Relaxed surfaces of Y2FeSbO7 (Imma)

Miller indices refer to the conventional cell with roughly a = 7.3 Å, b = 7.4 Å, c = 10.3 Å. A slab's termination, or an adsorbate's site, needn't be the most stable one. Unless it was free, the lattice is the bulk crystal's, which may come from another functional.

A (010) slab with OH added as an adsorbate (4 Fe, 1 H, 29 O, 4 Sb and 8 Y atoms, net moment 1 μB), relaxed in r2SCAN with the first 24 atoms held:
46
Lattice="7.1716 0 0 0 10.2083 0 0 0 22.6154" pbc="T T F"
Sb 7.125 4.975 6.35
O 5.692 6.201 6.596
O 2.972 8.17 6.581
O 1.392 6.176 6.672
Y 3.553 5.867 6.76
O 4.285 8.622 6.894
O 3.582 3.965 8.036
Fe 1.733 7.722 8.139
O 7.122 4.226 8.197
Fe 5.411 7.757 8.169
O 0 8.426 8.232
O 3.583 1.089 8.264
O 7.163 1.436 8.319
Y 1.832 2.522 8.553
Y 5.333 2.53 8.575
O 3.584 6.779 8.584
O 1.448 6.386 9.693
O 5.706 6.371 9.702
O 2.109 8.99 9.69
O 5.084 8.998 9.776
Y 0.003 0.003 9.935
Sb 3.584 0.063 9.961
Y 3.589 5.107 10.18
Sb 7.17 5.167 10.154
O 2.077 1.26 10.411
O 5.044 1.282 10.423
O 1.464 3.864 10.376
O 5.677 3.874 10.433
Y 1.797 7.617 11.508
Y 5.453 7.637 11.711
O 7.109 1.679 11.76
O 3.611 6.516 11.806
O 0.127 9.054 11.842
O 3.521 3.235 11.908
O 0.034 6.174 11.864
O 3.533 9.417 11.947
Fe 1.766 2.538 11.973
Fe 5.282 2.577 11.965
O 0.648 3.744 13.271
Y 7.033 0.317 13.377
O 6.528 3.662 13.402
O 1.956 1.13 13.488
O 4.995 1.227 13.491
Sb 3.527 10.196 13.794
O 5.728 8.62 13.896
H 5.461 8.164 14.696

A (123) slab (10 Fe, 70 O, 10 Sb and 20 Y atoms), relaxed in r2SCAN+U with the first 44 atoms held:
110
Lattice="7.2353 0 0 3.4469 15.7541 0 0 0 27.4564" pbc="T T F"
O 3.564 6.259 11.453
O 5.549 13.838 11.786
O 8.537 13.792 11.837
O 7.221 3.762 12.032
O 3.552 3.35 12.107
Y 1.771 2.1 12.389
Y 5.389 2.1 12.389
O 5.018 8.612 12.411
O 1.97 8.671 12.42
Fe 3.495 9.977 12.389
Y 7.112 9.977 12.389
O 5.02 11.283 12.358
O 9.206 11.342 12.366
O 3.557 0.438 12.745
O 7.226 0.85 12.67
O 5.688 6.162 12.94
O 1.44 6.116 12.991
O 3.425 13.695 13.325
Y 3.556 4.989 13.566
Sb 7.174 4.989 13.566
Fe 5.28 12.866 13.566
Sb 8.897 12.866 13.566
O 7.134 12.036 13.806
O 5.672 3.861 14.14
O 1.425 3.815 14.191
O 3.556 9.54 14.386
O 7.121 9.127 14.461
Y 0 0 14.742
Fe 3.618 0 14.742
O 5.143 1.306 14.711
O 2.094 1.365 14.72
Y 1.723 7.877 14.742
Y 5.341 7.877 14.742
O 5.54 14.448 14.774
O 8.588 14.389 14.765
O 3.561 6.627 15.024
O 7.126 6.215 15.099
O 5.01 11.893 15.345
O 9.257 11.939 15.294
O 3.548 3.718 15.679
Sb 1.785 2.889 15.919
Fe 5.403 2.889 15.919
Sb 3.508 10.766 15.919
Y 7.126 10.766 15.919
O 2.07 0.019 7.498
O 8.756 13.11 7.675
O 5.408 13.227 7.804
Fe 7.144 14.205 7.79
Y 3.411 14.382 7.756
O 8.43 15.671 7.772
O 5.017 10.186 8.156
O 9.066 10.22 8.184
O 3.537 2.29 8.696
Sb 1.851 1.311 8.867
Y 7.137 9.076 8.947
Sb 3.439 9.328 8.914
O 7.232 0.609 8.985
Fe 5.308 1.286 8.989
O 2.089 8.013 9.415
O 4.907 8.063 9.491
Y 8.869 12.064 9.628
O 3.414 13.414 9.711
O 7.125 13.725 9.703
Y 5.271 12.116 9.771
O 1.408 2.844 9.998
O 5.677 2.922 9.994
Y 3.543 4.24 10.052
O 1.451 5.386 10.131
O 5.637 5.474 10.104
Fe 7.164 4.231 10.176
O 7.082 10.763 10.204
O 3.447 10.583 10.356
O 2.142 0.375 10.566
O 5.115 0.354 10.695
O 7.104 7.897 10.906
Fe 1.744 7.064 11.163
Sb 5.309 7.09 11.162
Sb 7.059 14.935 11.245
Y 3.432 14.858 11.317
O 7.249 2.094 16.153
O 9.191 9.579 16.433
O 5.045 9.589 16.606
O 3.46 14.905 16.74
O 7.12 15.332 16.713
Y 5.355 13.706 16.943
O 5.682 4.51 17.04
O 8.66 6.969 17.036
O 1.467 4.417 17.099
O 5.555 7.092 17.139
Y 8.878 13.665 17.099
Y 3.534 5.74 17.154
Fe 7.127 5.693 17.195
O 7.112 12.438 17.247
O 3.425 11.981 17.456
O 2.206 1.942 17.604
O 5.09 1.918 17.636
Fe 8.904 8.527 17.981
O 7.219 9.253 18.237
Y 7.229 0.725 18.296
Sb 5.32 8.614 18.312
Sb 3.672 0.638 18.399
O 3.381 8.089 18.516
O 5.475 15.348 18.771
O 8.726 15.293 18.82
O 7.14 5.378 18.93
Y 5.399 3.56 19.128
O 3.603 4.845 19.082
Y 1.893 3.493 19.242
O 7.246 2.485 19.603
O 3.611 2.066 19.783

A (101) slab (4 Fe, 28 O, 4 Sb and 8 Y atoms), relaxed in r2SCAN+U with the first 19 atoms held:
44
Lattice="7.2353 0 0 -3.5424 6.3088 0 0 0 27.0555" pbc="T T F"
Fe 0.014 2.11 11.592
Sb 3.631 2.11 11.592
Sb -1.757 5.264 11.592
Y 1.86 5.264 11.592
O 0.283 0.134 12.051
O 3.271 0.203 12.051
O 1.868 2.842 12.051
O 3.941 2.229 13.528
O -1.71 4.936 13.528
O -0.246 2.262 13.577
O 1.856 5.267 13.786
Y 0 0 14.531
Y 3.618 0 14.531
Fe -1.771 3.154 14.531
Y 1.846 3.154 14.531
O 1.837 1.042 15.276
O 5.403 1.373 15.534
O 3.939 4.047 15.485
O -0.248 4.08 15.534
O 0.095 0.021 7.794
O 3.386 0.082 7.861
O 5.424 3.154 7.988
Fe 1.717 0.84 8.587
Y 5.391 1.038 8.606
Y 3.775 4.322 8.715
Y -0.111 4.258 8.8
O 1.842 5.125 9.429
O 0.439 2.063 9.511
O 3.253 2.027 9.648
O -1.812 5.545 9.689
O 5.41 1.383 11.09
O 4.004 4.023 11.171
O -0.282 4.069 11.152
O 0.179 6.249 16.722
O 1.862 3.432 17.036
O 3.459 6.16 17.032
Fe 3.786 4.137 17.343
Sb 5.36 0.921 17.489
Y 1.78 1.076 17.461
Sb 0.126 4.34 17.489
O 3.971 2.218 17.995
O -0.298 2.292 17.953
O -1.685 4.917 17.996
O 1.361 5.559 18.692

A (011) slab (4 Fe, 28 O, 4 Sb and 8 Y atoms, net moment 0.7 μB), relaxed in r2SCAN+U with the first 19 atoms held:
44
Lattice="7.1874 0 0 3.5937 6.2798 0 0 0 25.7743" pbc="T T F"
O 7.187 4.244 10.426
Sb 3.594 2.127 11.158
Y 7.187 2.127 11.158
Y 5.391 5.267 11.158
Y 8.984 5.267 11.158
O 7.187 0.011 11.89
O 2.13 3.02 12.116
O 5.058 3.02 12.116
O 3.594 0.415 12.18
O 7.187 2.411 13.609
O 5.723 5.086 13.594
O 8.651 5.086 13.594
Y 0 0 14.13
Sb 3.594 0 14.13
Fe 1.797 3.14 14.13
Fe 5.391 3.14 14.13
O 2.13 1.194 14.667
O 5.058 1.194 14.667
O 3.594 3.869 14.652
O 2.046 3.004 7.688
O 5.125 2.995 7.681
O 3.584 0.41 7.763
Sb 3.592 4.195 8.095
Y 7.188 4.218 8.197
Fe 1.861 1.105 8.302
Fe 5.315 1.112 8.298
O 7.185 1.752 8.587
O 9.28 5.446 8.628
O 5.1 5.433 8.664
O 3.585 3.814 10.062
O 2.107 1.231 10.22
O 5.078 1.229 10.219
O 5.746 3.304 16.046
O 8.629 3.306 16.042
O 7.187 5.819 16.037
O 3.594 6.27 16.264
Y 3.596 4.126 16.988
Y 1.798 1.033 17.096
Y 5.392 1.036 17.096
Sb 7.185 4.13 17.22
O 3.594 2.063 17.668
O 7.188 2.293 18.007
O 5.608 5.075 17.976
O 8.766 5.07 17.974

A (010) slab (6 Fe, 42 O, 6 Sb and 12 Y atoms), relaxed in r2SCAN+U:
66
Lattice="7.1874 0 0 0 10.2129 0 0 0 26.7834" pbc="T T F"
O 1.561 6.408 7.715
O 5.626 6.408 7.715
Sb 0 5.237 8.007
Y 3.594 4.889 8.121
O 1.426 3.871 8.202
O 5.761 3.871 8.202
O 3.594 3.123 9.456
O 3.594 9.185 9.674
O 0 1.835 9.822
Fe 1.703 2.655 9.803
Fe 5.484 2.655 9.803
O 0 5.93 9.815
O 3.594 6.23 9.775
Y 1.808 7.685 9.768
Y 5.379 7.685 9.768
O 0 8.817 9.807
O 2.14 1.283 11.236
O 5.047 1.283 11.236
O 1.516 3.885 11.313
O 5.671 3.885 11.313
Y 0 0.016 11.448
Sb 3.594 10.165 11.427
Sb 0 5.134 11.61
Y 3.593 5.264 11.73
O 2.102 8.96 11.833
O 5.085 8.96 11.833
O 1.465 6.412 11.876
O 5.722 6.412 11.876
O 3.594 0.753 13.392
O 0 1.283 13.392
Y 1.847 2.434 13.392
Y 5.34 2.434 13.392
O 3.594 3.792 13.392
O 0 4.273 13.392
O 3.594 6.792 13.392
Fe 1.747 7.76 13.392
Fe 5.44 7.76 13.392
O 0 8.572 13.392
O 1.465 6.412 14.908
O 5.722 6.412 14.908
O 2.102 8.96 14.95
O 5.085 8.96 14.95
Y 3.593 5.264 15.053
Sb 0 5.134 15.173
Y 0 0.016 15.335
Sb 3.594 10.165 15.357
O 2.14 1.283 15.547
O 5.047 1.283 15.547
O 1.516 3.885 15.47
O 5.671 3.885 15.471
O 0 1.835 16.961
Fe 1.703 2.655 16.98
Fe 5.484 2.655 16.98
O 0 5.93 16.968
O 3.594 6.23 17.008
Y 1.808 7.685 17.016
Y 5.379 7.685 17.016
O 0 8.817 16.976
O 3.594 9.185 17.109
O 3.594 3.123 17.327
O 1.426 3.871 18.581
O 5.761 3.871 18.582
Y 3.594 4.889 18.663
Sb 0 5.237 18.777
O 1.561 6.408 19.069
O 5.626 6.408 19.069

A (112) slab (6 Fe, 42 O, 6 Sb and 12 Y atoms), relaxed in r2SCAN+U with the first 22 atoms held:
66
Lattice="7.2353 0 0 -0.123 10.251 0 0 0 24.7264" pbc="T T F"
Sb 1.757 2.628 11.311
Fe 5.375 2.628 11.311
O 3.521 3.491 11.267
O 7.099 6.053 11.276
O 3.533 6.472 11.298
Y 1.696 7.753 11.311
Y 5.314 7.753 11.311
O 7.094 9.034 11.324
O 3.528 9.453 11.346
O -0.006 1.765 11.355
O 2.118 1.329 12.781
O 5.106 1.273 12.82
O 1.448 3.835 12.829
O 5.635 3.891 12.85
Sb 3.604 0.043 13.12
Y 7.222 0.043 13.12
Y 3.542 5.169 13.12
Fe 7.16 5.169 13.12
O 1.45 6.447 13.389
O 5.636 6.502 13.411
O 1.979 9.065 13.42
O 4.967 9.009 13.459
O 0.026 8.262 7.436
O 3.565 1.107 7.646
O 3.418 7.173 7.606
Sb 5.318 7.831 7.621
O 7.172 4.306 7.708
O 7.19 1.412 7.759
Y 1.811 2.566 7.839
O 3.545 3.896 7.769
Y 5.325 2.58 7.951
Fe 1.719 7.831 7.998
O 5.601 6.487 9.07
O 5.107 9.081 9.088
O 1.444 6.423 9.24
Fe 3.629 0.183 9.337
O 1.909 9.128 9.269
Y 3.529 5.164 9.44
Sb 7.122 5.176 9.434
Y 7.201 0.18 9.505
O 2.073 1.41 9.814
O 5.129 1.353 9.831
O 1.393 3.925 9.851
O 5.62 3.989 9.851
O 3.548 0.991 14.825
Fe 1.73 7.671 14.909
O 7.128 8.568 14.892
O -0.01 1.23 15.004
Y 5.372 2.547 14.961
O 3.591 3.937 15.038
O 7.183 4.165 14.955
O 3.567 6.812 15.021
Sb 5.329 7.735 14.976
Y 1.787 2.584 15.234
O 2.162 9.037 16.312
O 4.978 9.131 16.325
O 5.754 6.441 16.397
O 1.328 6.454 16.491
Fe 3.586 0.131 16.57
Y 0.171 10.047 16.597
Sb -0.011 5.054 16.657
Y 3.569 5.251 16.693
O 4.835 1.321 16.947
O 2.012 1.147 16.969
O 1.601 3.99 17.097
O 5.655 4.088 17.248

A (031) slab (10 Fe, 70 O, 10 Sb and 20 Y atoms), relaxed in r2SCAN+U with the first 42 atoms held:
110
Lattice="7.1874 0 0 3.5937 15.7493 0 0 0 26.923" pbc="T T F"
O 7.187 11.97 11.405
Y 3.594 4.967 11.613
Sb 7.187 4.967 11.613
Fe 5.391 12.842 11.613
Fe 8.984 12.842 11.613
O 3.594 13.713 11.821
O 1.464 6.155 12.162
O 5.723 6.155 12.162
O 3.594 0.352 12.39
O 7.187 0.836 12.506
Y 1.797 2.059 12.798
Y 5.391 2.059 12.798
O 2.13 8.626 12.752
O 5.058 8.626 12.752
Sb 3.594 9.934 12.798
Y 7.187 9.934 12.798
O 5.058 11.242 12.844
O 9.317 11.242 12.844
O 3.594 3.283 13.09
O 7.187 3.767 13.205
O 5.723 13.713 13.433
O 8.651 13.713 13.433
O 3.594 6.155 13.775
Fe 1.797 7.026 13.983
Fe 5.391 7.026 13.983
Y 3.594 14.901 13.983
Sb 7.187 14.901 13.983
O 7.187 7.898 14.191
O 2.13 0.34 14.533
O 5.058 0.34 14.533
O 3.594 10.286 14.761
O 7.187 10.77 14.876
O 1.464 2.811 15.122
O 5.723 2.811 15.122
Y 3.594 4.119 15.168
Sb 7.187 4.119 15.168
O 1.464 5.427 15.214
O 5.723 5.427 15.214
Y 5.391 11.993 15.168
Y 8.984 11.993 15.168
O 3.594 13.217 15.46
O 7.187 13.701 15.575
O 3.594 12.149 7.658
O 7.188 12.452 7.902
O 1.444 4.322 7.994
O 5.744 4.322 7.994
O 5.632 6.872 8.001
O 8.743 6.872 8.001
Y 3.594 5.509 8.146
Sb 7.187 5.687 8.089
Y 5.371 13.598 8.295
Y 9.004 13.598 8.295
O 3.594 14.867 8.425
O 7.187 15.286 8.396
O 5.158 9.648 8.724
O 9.217 9.648 8.724
Sb 3.594 10.799 9.075
O 7.187 2.159 9.233
Y 7.187 10.874 9.341
Fe 1.709 2.921 9.364
Fe 5.478 2.921 9.364
O 3.594 3.681 9.397
O 5.033 11.971 9.876
O 9.342 11.971 9.876
O 7.187 6.097 9.999
O 3.594 6.551 10.043
Y 1.826 7.971 10.173
Y 5.362 7.971 10.173
Y 7.187 0.017 10.334
Sb 7.187 15.74 10.28
O 2.148 1.328 10.461
O 5.04 1.328 10.461
O 5.707 14.465 10.471
O 8.668 14.465 10.471
O 7.187 9.04 10.748
O 3.594 9.587 10.81
O 1.493 3.782 11.118
O 5.695 3.782 11.118
O 2.119 7.93 15.778
O 5.069 7.93 15.778
O 7.187 0.337 16.2
Y 7.187 8.9 16.153
Fe 1.786 1.272 16.371
Fe 5.401 1.272 16.371
Sb 3.594 9.026 16.446
O 3.594 2.06 16.602
O 5.13 10.246 16.963
O 9.245 10.246 16.963
O 7.187 4.566 17.097
O 3.594 4.879 17.233
Y 3.593 14.311 17.412
Y 1.804 6.253 17.499
Y 5.383 6.253 17.499
Sb 7.187 14.128 17.459
O 5.65 12.859 17.6
O 8.725 12.86 17.6
O 5.732 15.376 17.595
O 8.643 15.376 17.595
O 7.187 7.39 17.716
O 3.594 7.727 17.952
O 1.417 2.216 18.155
O 5.77 2.216 18.155
Y 3.593 3.209 18.518
Fe 5.39 11.204 18.613
Fe 8.984 11.204 18.613
Sb 7.187 3.49 18.689
O 7.187 10.966 19.073
O 3.593 11.49 19.114
O 1.567 4.545 19.263
O 5.621 4.546 19.263

A (012) slab (10 Fe, 70 O, 10 Sb and 20 Y atoms), relaxed in r2SCAN+U with the first 46 atoms held:
110
Lattice="7.1874 0 0 0 17.8342 0 0 0 28.7469" pbc="T T F"
O 3.594 4.952 12.347
O 3.594 9.466 12.428
O 0 0.757 12.724
Y 0 2.996 12.74
Sb 3.594 2.996 12.74
Sb 0 11.914 12.74
Y 3.594 11.914 12.74
O 0 5.236 12.755
O 3.594 1.041 13.132
O 3.594 14.361 13.052
O 1.464 8.395 13.633
O 5.723 8.395 13.633
O 1.464 12.861 13.643
O 5.723 12.861 13.643
Y 1.797 5.957 13.786
Y 5.391 5.957 13.786
Fe 1.797 14.874 13.786
Fe 5.391 14.874 13.786
O 2.13 3.519 13.94
O 5.058 3.519 13.94
O 2.13 16.887 13.929
O 5.058 16.887 13.929
O 0 10.872 14.44
O 0 15.387 14.521
Y 0 0 14.833
Sb 3.594 0 14.833
O 3.594 6.677 14.818
Sb 0 8.917 14.833
Y 3.594 8.917 14.833
O 3.594 11.157 14.848
O 0 2.447 15.145
O 0 6.962 15.225
O 2.13 0.947 15.736
O 5.058 0.947 15.736
O 2.13 14.315 15.726
O 5.058 14.315 15.726
Fe 1.797 2.96 15.879
Fe 5.391 2.96 15.879
Y 1.797 11.877 15.879
Y 5.391 11.877 15.879
O 1.464 4.974 16.022
O 5.723 4.974 16.022
O 1.464 9.439 16.033
O 5.723 9.439 16.033
O 3.594 16.793 16.533
O 3.594 3.473 16.614
O 1.588 17.617 7.511
O 5.596 17.62 7.513
Sb -0.001 0.141 8.513
Y 3.593 0.471 8.465
O 3.595 2.669 9
O 1.369 1.236 9.554
O 5.821 1.235 9.558
O 1.678 14.594 9.553
O 5.512 14.595 9.551
Fe 1.824 3.082 9.732
Fe 5.365 3.081 9.733
O 5.081 5.149 9.711
O 2.107 5.15 9.71
O 0.001 3.752 10.17
O 0.001 16.911 10.17
O 3.594 17.205 10.443
Sb 0.001 14.824 10.528
Y 0 6.041 10.617
Y 3.596 14.969 10.593
Sb 3.594 5.94 10.656
O 0 8.393 11.082
O 0 13.012 11.184
O 2.164 7.006 11.493
O 5.024 7.006 11.492
O 2.087 2.627 11.579
O 5.101 2.628 11.579
Y 1.745 17.714 11.67
Y 5.443 17.714 11.67
Fe 1.722 8.993 11.809
Fe 5.465 8.993 11.809
O 1.387 15.535 11.902
O 5.799 15.534 11.901
O 1.51 10.863 11.994
O 5.677 10.863 11.994
Y 0 14.788 16.723
O 0 12.552 16.812
O 0 17.032 16.846
Y 3.594 5.651 16.934
Sb 0 5.871 16.942
Sb 3.594 14.684 17.059
O 3.594 12.655 17.195
O 1.463 2.426 17.79
O 5.724 2.425 17.79
O 1.532 6.838 17.835
O 5.654 6.838 17.834
O 3.593 8.85 17.778
Fe 1.683 8.769 17.867
Fe 5.503 8.769 17.866
Y 1.83 17.61 17.943
Y 5.357 17.61 17.943
O 2.046 15.356 18.115
O 5.142 15.356 18.114
O 7.186 9.18 18.462
O 7.187 4.762 18.55
Y 3.593 2.722 18.839
O 3.594 0.645 18.908
Sb 0 2.537 19.117
O 3.593 5.153 19.089
O 0 0.624 19.283
Y 1.586 5.427 20.01
Y 5.599 5.427 20.01
O 1.496 3.286 20.217
O 5.69 3.286 20.216
O 7.186 6.284 20.981

A (031) slab (10 Fe, 70 O, 10 Sb and 20 Y atoms), relaxed in r2SCAN+U with the first 43 atoms held:
110
Lattice="7.1874 0 0 3.5937 15.7493 0 0 0 27.6042" pbc="T T F"
O 5.058 11.97 11.801
O 9.317 11.97 11.801
O 7.187 6.167 12.029
O 3.594 6.651 12.144
Y 0 0 12.436
Sb 3.594 0 12.436
Y 1.797 7.875 12.436
Y 5.391 7.875 12.436
O 5.723 14.441 12.39
O 8.651 14.441 12.39
O 2.13 1.308 12.482
O 5.058 1.308 12.482
O 7.187 9.098 12.728
O 3.594 9.582 12.844
O 1.464 3.779 13.072
O 5.723 3.779 13.072
O 7.187 11.97 13.413
Y 3.594 4.967 13.621
Sb 7.187 4.967 13.621
Fe 5.391 12.842 13.621
Fe 8.984 12.842 13.621
O 3.594 13.713 13.829
O 1.464 6.155 14.171
O 5.723 6.155 14.171
O 3.594 0.352 14.399
O 7.187 0.836 14.514
Y 1.797 2.059 14.806
Y 5.391 2.059 14.806
O 2.13 8.626 14.761
O 5.058 8.626 14.761
Sb 3.594 9.934 14.806
Y 7.187 9.934 14.806
O 5.058 11.242 14.852
O 9.317 11.242 14.852
O 3.594 3.283 15.098
O 7.187 3.767 15.214
O 5.723 13.713 15.442
O 8.651 13.713 15.442
O 3.594 6.155 15.784
Fe 1.797 7.026 15.991
Fe 5.391 7.026 15.991
Y 3.594 14.901 15.991
Sb 7.187 14.901 15.991
O 5.003 10.152 7.648
O 9.371 10.152 7.648
O 5.158 12.7 7.648
O 9.217 12.701 7.648
Y 7.187 11.228 7.81
Sb 3.594 11.532 7.754
O 5.64 15.472 8.299
O 8.734 15.472 8.298
O 7.187 9.197 8.672
O 3.594 7.768 8.766
Sb 3.593 0.751 8.935
Fe 5.28 8.704 8.962
Fe 9.095 8.704 8.962
Y 7.188 1.017 9.105
O 2.175 1.983 9.48
O 5.012 1.982 9.481
O 3.594 11.998 9.661
O 7.187 12.317 9.685
Y 5.395 13.71 9.821
Y 8.98 13.71 9.821
O 1.471 4.548 9.991
O 5.716 4.548 9.991
O 5.739 7.096 10.045
O 8.635 7.096 10.045
Y 3.594 5.756 10.093
Sb 7.187 5.774 10.146
O 3.593 14.953 10.28
O 7.187 15.268 10.447
O 5.077 9.621 10.667
O 9.298 9.621 10.667
O 7.188 2.077 11.014
Fe 1.836 2.919 11.25
Fe 5.352 2.919 11.25
Sb 3.594 10.808 11.286
O 3.594 3.828 11.412
Y 7.187 10.961 11.504
O 7.187 7.903 16.123
O 2.061 0.365 16.458
O 5.127 0.365 16.458
O 3.594 10.282 16.743
O 7.187 10.817 16.762
O 1.465 5.453 17.132
O 5.723 5.453 17.132
O 1.542 2.88 17.171
O 5.645 2.88 17.17
Y 3.594 4.329 17.163
Y 5.389 12.053 17.196
Y 8.986 12.053 17.196
O 3.594 13.25 17.345
Sb 7.188 4.162 17.35
O 7.187 13.686 17.576
O 2.153 7.973 17.709
O 5.034 7.973 17.709
Fe 1.808 1.244 18.176
Fe 5.38 1.244 18.176
Y 7.188 9.105 18.221
O 7.188 0.767 18.385
Sb 3.594 9.217 18.492
O 3.594 1.383 18.669
O 5.179 10.377 18.809
O 9.195 10.377 18.809
O 3.594 5.091 19.129
O 7.187 4.651 19.211
Y 1.824 6.391 19.31
Y 5.364 6.391 19.31
O 7.187 7.51 19.679
O 3.594 7.847 19.915

A (301) slab (10 Fe, 70 O, 10 Sb and 20 Y atoms, net moment 1.2 μB), relaxed in r2SCAN+U with the first 44 atoms held:
110
Lattice="7.3102 0 0 -3.6551 15.7352 0 0 0 26.8797" pbc="T T F"
O 5.483 1.598 11.262
Sb 0 0.821 11.445
Sb 3.655 0.821 11.445
Fe -1.828 8.688 11.445
Y 1.828 8.688 11.445
O 1.828 0.044 11.627
O -0.259 7.528 12.059
O 3.914 7.528 12.059
O 1.828 13.198 12.232
O -1.828 12.845 12.315
O 0.259 2.404 12.577
O 3.396 2.404 12.577
Fe 1.828 3.717 12.611
Y 5.483 3.717 12.611
O 0.259 5.03 12.645
O 3.396 5.03 12.645
Y 0 11.584 12.611
Y 3.655 11.584 12.611
O 1.828 10.323 12.907
O -1.828 9.971 12.989
O 0.259 15.641 13.163
O 3.396 15.641 13.163
O 1.828 7.39 13.595
Sb 0 6.613 13.777
Sb 3.655 6.613 13.777
Y -1.828 14.481 13.777
Fe 1.828 14.481 13.777
O 5.483 5.836 13.959
O 0.259 13.32 14.391
O 3.396 13.32 14.391
O 5.483 2.902 14.647
O 1.828 3.255 14.565
Y 0 1.642 14.943
Y 3.655 1.642 14.943
O -0.259 8.196 14.909
O 3.914 8.196 14.909
Fe -1.828 9.509 14.943
Y 1.828 9.509 14.943
O -0.259 10.822 14.977
O 3.914 10.822 14.977
O 1.828 0.381 15.239
O 5.483 0.028 15.322
O 0.259 5.698 15.495
O 3.396 5.698 15.495
O 5.483 1.221 7.668
O -0.284 9.417 7.77
O 3.939 9.417 7.77
O -0.138 6.845 7.907
O 3.793 6.845 7.907
Y 1.828 7.896 7.905
Fe 5.483 7.73 8.055
O -1.828 14.759 8.247
Y 0.186 15.647 8.241
Y 3.469 15.647 8.241
O 1.828 14.222 8.338
O 0.172 4.005 8.614
O 3.483 4.005 8.614
Y 5.483 3.01 8.948
O -1.828 11.575 8.925
Sb -0.07 10.69 9.135
Sb 3.725 10.69 9.135
Fe 1.828 3.222 9.208
O 1.828 10.053 9.193
O 0.368 1.612 9.677
O 3.287 1.612 9.677
O 1.828 7.164 9.901
O 5.483 7.482 9.91
Y -0.004 5.772 10.056
Y 3.659 5.772 10.056
O 0.28 12.352 10.059
O 3.375 12.352 10.059
Y -1.828 13.668 10.162
Fe 1.828 13.624 10.284
O 0.279 14.9 10.396
O 3.376 14.9 10.396
O 5.483 4.576 10.561
O 1.828 4.334 10.696
O -0.247 9.864 10.847
O 3.902 9.864 10.847
O -1.828 13.216 15.943
Fe 1.828 4.643 16.213
Y 5.483 4.602 16.234
Sb -0.005 12.394 16.163
Sb 3.66 12.394 16.163
O 1.828 11.614 16.395
O 0.208 3.388 16.811
O 3.447 3.388 16.811
O -1.828 9.016 16.772
O 1.828 8.81 16.976
O 0.002 0.795 17.143
O 3.653 0.795 17.143
O 0.324 14.014 17.213
O 3.332 14.014 17.213
Y -1.828 15.183 17.192
Fe 1.828 15.34 17.176
Y -0.015 7.432 17.254
Y 3.67 7.432 17.254
O 5.483 6.3 17.498
O 1.828 6.059 17.59
O -0.39 11.38 17.809
O 4.046 11.38 17.809
Fe -1.828 10.076 18.282
Sb -0.159 2.278 18.399
Sb 3.814 2.278 18.399
Y 1.828 10.301 18.389
O 5.483 3.47 18.457
O 5.483 1.001 18.875
O -0.272 9.156 18.911
O 3.927 9.156 18.911
O 1.828 1.98 19.012

A (013) slab (8 Fe, 56 O, 8 Sb and 16 Y atoms), relaxed in r2SCAN+U with the first 44 atoms held:
88
Lattice="7.1874 0 0 3.5937 12.096 0 0 0 29.8383" pbc="T T F"
O 2.13 3.007 12.06
O 5.058 3.007 12.06
O 7.187 8.983 12.52
O 5.058 7.403 12.843
O 9.317 7.403 12.843
O 7.187 1.11 12.93
Sb 3.594 3.313 13.333
Y 7.187 3.313 13.333
O 3.594 5.307 13.285
Fe 5.391 9.361 13.333
Fe 8.984 9.361 13.333
O 3.594 1.32 13.381
O 7.187 5.517 13.735
O 5.723 11.32 13.822
O 8.651 11.32 13.822
O 3.594 9.74 14.145
O 2.13 3.62 14.605
O 5.058 3.62 14.605
Y 0 0 14.876
Sb 3.594 0 14.876
Y 1.797 6.048 14.876
Y 5.391 6.048 14.876
O 5.723 8.476 15.146
O 8.651 8.476 15.146
O 7.187 2.356 15.607
O 2.13 0.776 15.929
O 5.058 0.776 15.929
O 3.594 6.579 16.016
Fe 1.797 2.735 16.419
Fe 5.391 2.735 16.419
Y 3.594 8.783 16.419
Sb 7.187 8.783 16.419
O 7.187 10.776 16.371
O 7.187 6.789 16.467
O 3.594 10.986 16.821
O 1.464 4.693 16.908
O 5.723 4.693 16.908
O 3.594 3.113 17.231
O 5.723 9.089 17.691
O 8.651 9.089 17.691
Y 3.594 5.469 17.962
Sb 7.187 5.469 17.962
Y 5.391 11.517 17.962
Y 8.984 11.517 17.962
O 1.579 0.953 7.596
O 5.603 0.972 7.584
Sb 7.181 1.196 8.633
Y 3.599 1.526 8.622
O 9.078 9.859 9.105
O 5.266 9.924 9.235
O 3.588 3.55 9.514
O 5.813 2.076 9.84
O 1.367 2.061 9.851
O 3.572 11.984 10.142
Sb 3.507 9.93 10.157
Y 7.28 10.015 10.342
Fe 1.848 3.887 10.382
Fe 5.332 3.891 10.379
O 3.582 8.039 10.405
O 3.603 0.127 10.458
O 5.11 5.765 10.847
O 2.073 5.759 10.853
O 7.184 4.309 11.035
O 5.015 10.305 11.555
O 9.353 10.356 11.608
Y 1.75 0.569 11.672
Y 5.423 0.589 11.707
Sb 3.592 6.663 11.717
Y 7.184 6.487 11.776
O 1.453 1.784 18.199
O 5.739 1.785 18.196
O 3.592 7.893 18.947
O 7.189 12.065 19.014
O 5.705 6.124 19.103
O 8.689 6.167 19.059
Y 3.597 2.1 19.28
O 7.21 3.99 19.327
Fe 5.564 8.098 19.412
Fe 8.894 8.087 19.356
O 3.592 11.966 19.423
Sb 7.19 1.829 19.561
O 3.587 4.363 19.956
O 7.291 8.43 20.088
O 1.529 2.324 20.734
O 5.661 2.339 20.721
Y 1.586 4.499 20.891
Y 5.606 4.522 20.868
O 7.188 5.121 22.027
